Relaxed surfaces of PtAlGa (F-43m)

Miller indices refer to the conventional cell with roughly a = 5.9 Å. A slab's termination, or an adsorbate's site, needn't be the most stable one. Unless it was free, the lattice is the bulk crystal's, which may come from another functional.

A (111) slab (5 Al, 5 Ga and 5 Pt atoms), relaxed in r2SCAN with the first 7 atoms held:
15
Lattice="4.182 0 0 -2.091 3.6217 0 0 0 29.5856" pbc="T T F"
Pt 0 2.414 11.378
Ga 2.091 1.207 12.232
Al 0 2.414 13.939
Pt 2.091 1.207 14.793
Ga 0 0 15.646
Al 2.091 1.207 17.354
Pt 0 0 18.207
Al 2.091 1.207 7.455
Pt 0 0 8.026
Ga 0 2.414 8.81
Al 0 0 10.561
Ga 0 2.414 19.032
Al 0 0 20.756
Pt 0 2.414 21.563
Ga 2.091 1.207 22.242

A (110) slab (7 Al, 7 Ga and 7 Pt atoms), relaxed in r2SCAN:
21
Lattice="4.182 0 0 0 5.9142 0 0 0 26.766" pbc="T T F"
Ga 2.091 4.453 7.088
Pt 0 5.881 7.195
Al 2.091 1.336 7.287
Ga 0 1.495 9.222
Pt 2.091 2.982 9.163
Al 0 4.454 9.232
Pt 0 0.023 11.298
Al 2.091 1.51 11.284
Ga 2.091 4.449 11.289
Ga 0 1.508 13.383
Pt 2.091 2.977 13.383
Al 0 4.45 13.383
Pt 0 0.023 15.468
Al 2.091 1.51 15.482
Ga 2.091 4.449 15.477
Ga 0 1.495 17.544
Al 0 4.454 17.534
Pt 2.091 2.982 17.603
Al 2.091 1.336 19.479
Pt 0 5.881 19.571
Ga 2.091 4.453 19.678

A (331) slab (10 Al, 10 Ga and 10 Pt atoms), relaxed in r2SCAN with the first 12 atoms held:
30
Lattice="4.182 0 0 2.091 9.1144 0 0 0 27.1097" pbc="T T F"
Al 2.091 2.399 11.18
Pt 4.182 0.959 11.52
Ga 4.182 8.635 11.859
Al 4.182 5.756 12.537
Pt 2.091 4.317 12.876
Ga 4.182 2.878 13.216
Al 0 0 13.894
Pt 4.182 7.675 14.233
Ga 2.091 6.236 14.572
Al 2.091 3.358 15.251
Pt 4.182 1.919 15.59
Ga 2.091 0.48 15.929
Al 2.094 1.185 7.487
Pt 2.095 8.951 7.549
Ga 4.186 7.506 7.703
Al 4.185 4.691 8.631
Pt 2.096 3.309 8.812
Ga 4.188 1.879 9.135
Al 2.095 8.132 9.876
Pt 4.188 6.708 10.158
Ga 2.097 5.253 10.501
Al 4.178 6.731 16.592
Pt 2.089 5.286 16.969
Ga 4.182 3.841 17.255
Al 4.181 0.972 17.953
Pt 4.182 8.665 18.292
Ga 2.092 7.267 18.549
Al 2.09 4.222 19.223
Pt 4.182 2.882 19.594
Ga 2.092 1.513 19.877
